Relaxed structures from a DFT study of O3 adsorbed on Rh(111) precovered with 6.0 Cl per nm²

They can include metastable forms and reference structures, such as a clean host or a free molecule. Learned potentials proposed many of the starting structures, and made any amorphous part.

A slab (Cl6O3Rh64), relaxed in rev-vdW-DF2 with the first 32 atoms held:
73
Lattice="10.7803 0 0 -5.3901 9.336 0 0 0 25" pbc="T T F"
Rh 0 1.556 6
Rh 2.695 1.556 6
Rh 5.39 1.556 6
Rh 8.085 1.556 6
Rh -1.347 3.89 6
Rh 1.347 3.89 6
Rh 4.043 3.89 6
Rh 6.738 3.89 6
Rh -2.695 6.224 6
Rh 0 6.224 6
Rh 2.695 6.224 6
Rh 5.39 6.224 6
Rh -4.043 8.558 6
Rh -1.348 8.558 6
Rh 1.348 8.558 6
Rh 4.043 8.558 6
Rh 1.347 0.778 8.2
Rh 4.043 0.778 8.2
Rh 6.738 0.778 8.2
Rh 9.433 0.778 8.2
Rh 0 3.112 8.2
Rh 2.695 3.112 8.2
Rh 5.39 3.112 8.2
Rh 8.085 3.112 8.2
Rh -1.347 5.446 8.2
Rh 1.347 5.446 8.2
Rh 4.043 5.446 8.2
Rh 6.738 5.446 8.2
Rh -2.695 7.78 8.2
Rh 0 7.78 8.2
Rh 2.695 7.78 8.2
Rh 5.39 7.78 8.2
Rh 2.695 0.02 10.368
Rh 1.342 2.343 10.406
Rh 4.053 2.337 10.422
Rh 6.744 2.327 10.385
Rh 9.429 2.329 10.362
Rh -2.7 4.683 10.366
Rh -0.007 4.659 10.376
Rh 2.695 4.658 10.365
Rh 5.393 4.66 10.374
Rh -1.343 7.001 10.363
Rh 1.347 7.009 10.369
Rh 4.021 7.003 10.403
Rh 6.721 7.002 10.373
Rh -5.384 9.33 10.372
Rh -0.018 9.333 10.393
Rh 2.67 9.33 10.38
Rh 0.017 1.56 12.542
Rh 8.072 1.553 12.514
Rh 6.761 3.907 12.543
Rh -2.698 6.227 12.52
Rh -0.022 6.238 12.514
Rh 2.682 6.257 12.537
Rh 4.047 8.537 12.544
Rh -4.059 8.558 12.53
Rh -1.355 8.572 12.523
Rh 2.688 1.584 12.571
Rh 5.376 1.568 12.592
Rh -1.362 3.908 12.556
Rh 1.321 3.868 12.561
Rh 4.079 3.891 12.562
Rh 5.375 6.226 12.554
Rh 1.326 8.593 12.621
Cl 9.51 0.69 14.407
Cl 1.214 5.483 14.392
Cl -2.714 7.797 14.4
O 5.873 1.497 14.542
Cl 8.134 3.955 14.539
Cl 4.676 5.149 14.545
O 1.051 8.532 14.523
Cl 2.37 2.008 14.793
O 5.793 0.337 15.216

A slab (Cl6O3Rh64), relaxed in rev-vdW-DF2 with the first 32 atoms held:
73
Lattice="10.7803 0 0 -5.3901 9.336 0 0 0 25" pbc="T T F"
Rh 0 1.556 6
Rh 2.695 1.556 6
Rh 5.39 1.556 6
Rh 8.085 1.556 6
Rh -1.347 3.89 6
Rh 1.347 3.89 6
Rh 4.043 3.89 6
Rh 6.738 3.89 6
Rh -2.695 6.224 6
Rh 0 6.224 6
Rh 2.695 6.224 6
Rh 5.39 6.224 6
Rh -4.043 8.558 6
Rh -1.348 8.558 6
Rh 1.348 8.558 6
Rh 4.043 8.558 6
Rh 1.347 0.778 8.2
Rh 4.043 0.778 8.2
Rh 6.738 0.778 8.2
Rh 9.433 0.778 8.2
Rh 0 3.112 8.2
Rh 2.695 3.112 8.2
Rh 5.39 3.112 8.2
Rh 8.085 3.112 8.2
Rh -1.347 5.446 8.2
Rh 1.347 5.446 8.2
Rh 4.043 5.446 8.2
Rh 6.738 5.446 8.2
Rh -2.695 7.78 8.2
Rh 0 7.78 8.2
Rh 2.695 7.78 8.2
Rh 5.39 7.78 8.2
Rh 5.382 0.02 10.37
Rh 10.775 0.003 10.362
Rh -1.339 2.328 10.38
Rh 1.35 2.334 10.36
Rh 6.741 2.344 10.407
Rh 4.042 2.352 10.4
Rh -2.692 4.664 10.373
Rh -0.004 4.689 10.362
Rh 2.682 4.668 10.364
Rh 5.389 4.673 10.375
Rh -1.367 7.004 10.373
Rh 1.347 7.008 10.363
Rh 4.037 7.022 10.372
Rh 6.712 7.013 10.424
Rh -2.693 9.325 10.391
Rh 2.681 9.33 10.393
Rh 0.01 1.582 12.509
Rh 2.724 1.587 12.526
Rh 8.08 1.561 12.546
Rh -1.314 3.891 12.546
Rh 1.34 3.904 12.541
Rh 0 6.223 12.52
Rh 2.659 6.201 12.544
Rh -1.363 8.553 12.534
Rh 1.353 8.563 12.533
Rh 5.386 1.586 12.567
Rh 4.035 3.88 12.573
Rh 6.798 3.883 12.571
Rh 5.355 6.131 12.619
Rh -2.671 6.189 12.565
Rh -3.984 8.548 12.66
Rh 3.976 8.577 12.675
O 5.386 7.726 13.762
O 4.32 5.113 14.232
O 3.14 5.839 14.426
Cl -0.03 7.768 14.404
Cl 1.609 0.832 14.47
Cl 0.058 3.904 14.539
Cl 8.678 0.598 14.6
Cl 7.496 5.073 14.569
Cl 5.245 1.925 14.814

A slab (Cl6O3Rh64), relaxed in rev-vdW-DF2 with the first 32 atoms held:
73
Lattice="10.7803 0 0 -5.3901 9.336 0 0 0 25" pbc="T T F"
Rh 0 1.556 6
Rh 2.695 1.556 6
Rh 5.39 1.556 6
Rh 8.085 1.556 6
Rh -1.347 3.89 6
Rh 1.347 3.89 6
Rh 4.043 3.89 6
Rh 6.738 3.89 6
Rh -2.695 6.224 6
Rh 0 6.224 6
Rh 2.695 6.224 6
Rh 5.39 6.224 6
Rh -4.043 8.558 6
Rh -1.348 8.558 6
Rh 1.348 8.558 6
Rh 4.043 8.558 6
Rh 1.347 0.778 8.2
Rh 4.043 0.778 8.2
Rh 6.738 0.778 8.2
Rh 9.433 0.778 8.2
Rh 0 3.112 8.2
Rh 2.695 3.112 8.2
Rh 5.39 3.112 8.2
Rh 8.085 3.112 8.2
Rh -1.347 5.446 8.2
Rh 1.347 5.446 8.2
Rh 4.043 5.446 8.2
Rh 6.738 5.446 8.2
Rh -2.695 7.78 8.2
Rh 0 7.78 8.2
Rh 2.695 7.78 8.2
Rh 5.39 7.78 8.2
Rh 2.69 4.673 10.348
Rh 2.696 0.018 10.395
Rh 5.393 0.01 10.419
Rh 8.081 0.018 10.38
Rh -1.347 2.333 10.37
Rh 1.343 2.344 10.373
Rh 4.031 2.327 10.352
Rh 6.724 2.342 10.405
Rh -0.019 4.666 10.366
Rh 5.376 4.661 10.38
Rh 8.068 4.679 10.388
Rh -4.051 7.017 10.393
Rh -1.348 7.005 10.371
Rh 1.34 7.013 10.36
Rh 4.031 6.992 10.4
Rh 5.384 9.327 10.373
Rh 0.014 1.55 12.535
Rh 8.108 1.582 12.541
Rh -1.345 3.88 12.548
Rh 1.321 3.877 12.502
Rh 4.034 3.851 12.545
Rh -0.014 6.216 12.525
Rh 2.705 6.2 12.525
Rh -4.072 8.571 12.546
Rh 5.43 1.526 12.59
Rh 2.747 1.583 12.565
Rh 6.7 3.925 12.558
Rh 5.364 6.214 12.562
Rh -2.67 6.251 12.552
Rh -1.322 8.543 12.555
Rh 4.037 8.546 12.557
Rh 1.366 8.573 12.56
O 3.347 2.793 14.24
Cl 1.323 5.333 14.398
Cl 0.875 0.528 14.515
O 5.334 1.566 14.546
Cl 8.666 2.842 14.533
Cl -1.896 7.379 14.547
Cl 2.703 8.515 14.54
Cl 5.963 5.145 14.56
O 4.292 2.264 15.169

A slab (Cl6O3Rh64), relaxed in rev-vdW-DF2 with the first 32 atoms held:
73
Lattice="10.7803 0 0 -5.3901 9.336 0 0 0 25" pbc="T T F"
Rh 0 1.556 6
Rh 2.695 1.556 6
Rh 5.39 1.556 6
Rh 8.085 1.556 6
Rh -1.347 3.89 6
Rh 1.347 3.89 6
Rh 4.043 3.89 6
Rh 6.738 3.89 6
Rh -2.695 6.224 6
Rh 0 6.224 6
Rh 2.695 6.224 6
Rh 5.39 6.224 6
Rh -4.043 8.558 6
Rh -1.348 8.558 6
Rh 1.348 8.558 6
Rh 4.043 8.558 6
Rh 1.347 0.778 8.2
Rh 4.043 0.778 8.2
Rh 6.738 0.778 8.2
Rh 9.433 0.778 8.2
Rh 0 3.112 8.2
Rh 2.695 3.112 8.2
Rh 5.39 3.112 8.2
Rh 8.085 3.112 8.2
Rh -1.347 5.446 8.2
Rh 1.347 5.446 8.2
Rh 4.043 5.446 8.2
Rh 6.738 5.446 8.2
Rh -2.695 7.78 8.2
Rh 0 7.78 8.2
Rh 2.695 7.78 8.2
Rh 5.39 7.78 8.2
Rh 5.385 0.017 10.348
Rh 8.064 0.003 10.406
Rh -1.337 2.317 10.371
Rh 1.351 2.343 10.387
Rh 4.019 2.349 10.375
Rh 6.74 2.335 10.35
Rh -2.698 4.687 10.362
Rh -0.018 4.669 10.361
Rh 2.699 4.672 10.37
Rh 5.398 4.665 10.387
Rh -4.05 7.016 10.414
Rh -1.348 7.022 10.397
Rh 1.35 7.023 10.371
Rh 4.028 7.005 10.4
Rh -2.683 9.334 10.395
Rh 5.378 9.324 10.376
Rh 8.07 1.533 12.537
Rh -0.012 1.556 12.524
Rh 5.409 1.576 12.51
Rh -1.345 3.884 12.53
Rh 1.301 3.892 12.537
Rh 6.766 3.909 12.514
Rh -0.031 6.197 12.512
Rh 2.683 6.238 12.532
Rh 2.692 1.573 12.64
Rh 5.391 6.243 12.555
Rh -2.705 6.252 12.581
Rh -4.07 8.536 12.554
Rh -1.314 8.522 12.595
Rh 1.303 8.58 12.621
Rh 3.998 8.561 12.592
Rh 4.064 3.917 12.696
O 4.127 2.264 13.811
Cl 1.258 0.762 14.426
Cl 8.112 3.062 14.398
Cl 1.226 5.408 14.404
O -0.719 8.604 14.458
O 0.639 8.659 14.477
Cl 4.754 5.236 14.586
Cl -2.741 6.422 14.847
Cl 3.718 8.608 14.849

A slab (Cl6O3Rh64), relaxed in rev-vdW-DF2 with the first 32 atoms held:
73
Lattice="10.7803 0 0 -5.3901 9.336 0 0 0 25" pbc="T T F"
Rh 0 1.556 6
Rh 2.695 1.556 6
Rh 5.39 1.556 6
Rh 8.085 1.556 6
Rh -1.347 3.89 6
Rh 1.347 3.89 6
Rh 4.043 3.89 6
Rh 6.738 3.89 6
Rh -2.695 6.224 6
Rh 0 6.224 6
Rh 2.695 6.224 6
Rh 5.39 6.224 6
Rh -4.043 8.558 6
Rh -1.348 8.558 6
Rh 1.348 8.558 6
Rh 4.043 8.558 6
Rh 1.347 0.778 8.2
Rh 4.043 0.778 8.2
Rh 6.738 0.778 8.2
Rh 9.433 0.778 8.2
Rh 0 3.112 8.2
Rh 2.695 3.112 8.2
Rh 5.39 3.112 8.2
Rh 8.085 3.112 8.2
Rh -1.347 5.446 8.2
Rh 1.347 5.446 8.2
Rh 4.043 5.446 8.2
Rh 6.738 5.446 8.2
Rh -2.695 7.78 8.2
Rh 0 7.78 8.2
Rh 2.695 7.78 8.2
Rh 5.39 7.78 8.2
Rh 1.344 7 10.348
Rh -2.695 9.334 10.341
Rh 0 0.006 10.388
Rh 5.393 0.001 10.391
Rh 1.348 2.336 10.36
Rh 4.036 2.336 10.359
Rh 6.744 2.33 10.377
Rh 9.426 2.335 10.36
Rh -0.007 4.679 10.366
Rh 2.703 4.664 10.403
Rh 5.387 4.677 10.367
Rh 8.084 4.656 10.408
Rh -1.357 6.997 10.403
Rh 4.046 7.003 10.414
Rh 6.731 7.009 10.367
Rh 2.688 9.33 10.366
Rh 5.401 1.53 12.527
Rh 0.015 1.558 12.514
Rh 2.694 1.553 12.535
Rh 1.38 3.893 12.528
Rh 6.763 3.866 12.541
Rh 1.326 8.543 12.542
Rh -4.041 8.578 12.538
Rh 8.074 1.532 12.564
Rh -1.362 3.909 12.562
Rh 4.02 3.9 12.552
Rh -2.696 6.219 12.57
Rh -0.016 6.238 12.552
Rh 2.703 6.213 12.566
Rh 5.386 6.256 12.571
Rh -1.355 8.564 12.554
Rh 4.044 8.557 12.565
Cl 5.294 3.037 14.386
Cl 0.07 3.21 14.387
Cl 2.816 0.104 14.454
Cl 8.805 0.387 14.53
Cl 6.735 6.235 14.541
Cl 1.328 6.861 14.452
O 8.082 3.194 15.802
O 7.595 3.966 16.726
O 6.459 3.631 17.227

A slab (Cl6O3Rh64), relaxed in rev-vdW-DF2 with the first 32 atoms held:
73
Lattice="10.7803 0 0 -5.3901 9.336 0 0 0 25" pbc="T T F"
Rh 0 1.556 6
Rh 2.695 1.556 6
Rh 5.39 1.556 6
Rh 8.085 1.556 6
Rh -1.347 3.89 6
Rh 1.347 3.89 6
Rh 4.043 3.89 6
Rh 6.738 3.89 6
Rh -2.695 6.224 6
Rh 0 6.224 6
Rh 2.695 6.224 6
Rh 5.39 6.224 6
Rh -4.043 8.558 6
Rh -1.348 8.558 6
Rh 1.348 8.558 6
Rh 4.043 8.558 6
Rh 1.347 0.778 8.2
Rh 4.043 0.778 8.2
Rh 6.738 0.778 8.2
Rh 9.433 0.778 8.2
Rh 0 3.112 8.2
Rh 2.695 3.112 8.2
Rh 5.39 3.112 8.2
Rh 8.085 3.112 8.2
Rh -1.347 5.446 8.2
Rh 1.347 5.446 8.2
Rh 4.043 5.446 8.2
Rh 6.738 5.446 8.2
Rh -2.695 7.78 8.2
Rh 0 7.78 8.2
Rh 2.695 7.78 8.2
Rh 5.39 7.78 8.2
Rh 4.043 2.333 10.341
Rh 2.694 9.333 10.347
Rh 0.005 0.001 10.418
Rh 2.688 0.008 10.369
Rh 1.347 2.34 10.391
Rh 6.742 2.336 10.391
Rh 9.426 2.327 10.367
Rh -2.688 4.665 10.377
Rh -0.005 4.669 10.359
Rh 2.695 4.671 10.362
Rh 5.384 4.669 10.361
Rh -4.046 7.012 10.367
Rh -1.349 6.991 10.404
Rh 1.342 7.014 10.365
Rh 4.053 6.995 10.408
Rh -0.008 9.332 10.402
Rh 8.062 1.539 12.542
Rh 2.697 1.576 12.541
Rh 1.36 3.893 12.515
Rh 4.041 3.889 12.538
Rh 6.748 3.863 12.527
Rh -2.668 6.198 12.534
Rh 2.725 6.228 12.534
Rh -0.001 1.555 12.57
Rh 5.383 1.563 12.554
Rh -1.36 3.866 12.563
Rh -0.016 6.244 12.556
Rh 5.369 6.23 12.558
Rh 4.052 8.547 12.569
Rh -4.045 8.589 12.578
Rh -1.345 8.553 12.566
Rh 1.332 8.572 12.552
Cl 4.131 2.418 14.448
Cl 6.672 5.355 14.401
Cl 1.382 5.55 14.393
Cl -0.63 2.738 14.538
Cl -2.676 8.5 14.538
Cl 2.676 9.198 14.45
O -1.365 5.671 16.332
O -0.254 7.547 16.642
O -0.888 6.547 17.154
